Relaxed crystal structures

TmAu (Pm-3m), relaxed in r2SCAN:
{"group": "Pm-3m", "cell": {"a": 3.522}, "sites": [["Tm", "1a", 0, 0, 0], ["Au", "1b", 0.5, 0.5, 0.5]]}

TmAgH (P4/mmm), relaxed in r2SCAN:
{"group": "P4/mmm", "cell": {"a": 3.307, "c": 4.187}, "sites": [["Tm", "1a", 0, 0, 0], ["Ag", "1d", 0.5, 0.5, 0.5], ["H", "1c", 0.5, 0.5, 0]]}

TmIr (Pm-3m), relaxed in r2SCAN:
{"group": "Pm-3m", "cell": {"a": 3.356}, "sites": [["Tm", "1a", 0, 0, 0], ["Ir", "1b", 0.5, 0.5, 0.5]]}

TmIrH2 (P4/mmm), relaxed in r2SCAN:
{"group": "P4/mmm", "cell": {"a": 3.68, "c": 3.222}, "sites": [["Tm", "1a", 0, 0, 0], ["Ir", "1d", 0.5, 0.5, 0.5], ["H", "2e", 0, 0.5, 0.5]]}

Tm8Ir3Au5 (Pm-3m), relaxed in r2SCAN:
{"group": "Pm-3m", "cell": {"a": 6.912}, "sites": [["Tm", "8g", 0.2542, 0.2542, 0.2542], ["Ir", "3c", 0, 0.5, 0.5], ["Au", "3d", 0.5, 0, 0], ["Au", "1a", 0, 0, 0], ["Au", "1b", 0.5, 0.5, 0.5]]}

Tm3Mg5Ir8 (Pm-3m), relaxed in r2SCAN:
{"group": "Pm-3m", "cell": {"a": 6.394}, "sites": [["Ir", "8g", 0.243, 0.243, 0.243], ["Tm", "3c", 0, 0.5, 0.5], ["Mg", "3d", 0.5, 0, 0], ["Mg", "1a", 0, 0, 0], ["Mg", "1b", 0.5, 0.5, 0.5]]}

Tm3Mg5Pd8 (Pm-3m), relaxed in r2SCAN:
{"group": "Pm-3m", "cell": {"a": 6.548}, "sites": [["Pd", "8g", 0.2421, 0.2421, 0.2421], ["Tm", "3c", 0, 0.5, 0.5], ["Mg", "3d", 0.5, 0, 0], ["Mg", "1a", 0, 0, 0], ["Mg", "1b", 0.5, 0.5, 0.5]]}

TmMgPd2H3 (R-3m), relaxed in r2SCAN:
{"group": "R-3m", "cell": {"a": 4.701, "c": 12.59}, "sites": [["Tm", "3a", 0, 0, 0], ["Mg", "3b", 0, 0, 0.5], ["Pd", "6c", 0, 0, 0.2294], ["H", "9e", 0.5, 0, 0]]}

Tm2Ir2H3 (Im-3m), relaxed in r2SCAN:
{"group": "Im-3m", "cell": {"a": 7.056}, "sites": [["Tm", "8c", 0.25, 0.25, 0.25], ["Ir", "2a", 0, 0, 0], ["Ir", "6b", 0, 0.5, 0.5], ["H", "12d", 0.25, 0, 0.5]]}

Tm4Rh3IrH6 (Im-3m), relaxed in r2SCAN:
{"group": "Im-3m", "cell": {"a": 7.017}, "sites": [["Tm", "8c", 0.25, 0.25, 0.25], ["Ir", "2a", 0, 0, 0], ["Rh", "6b", 0, 0.5, 0.5], ["H", "12d", 0.25, 0, 0.5]]}

Tm8Rh3Ir5 (Pm-3m), relaxed in r2SCAN:
{"group": "Pm-3m", "cell": {"a": 6.706}, "sites": [["Tm", "8g", 0.2501, 0.2501, 0.2501], ["Rh", "3c", 0, 0.5, 0.5], ["Ir", "3d", 0.5, 0, 0], ["Ir", "1a", 0, 0, 0], ["Ir", "1b", 0.5, 0.5, 0.5]]}
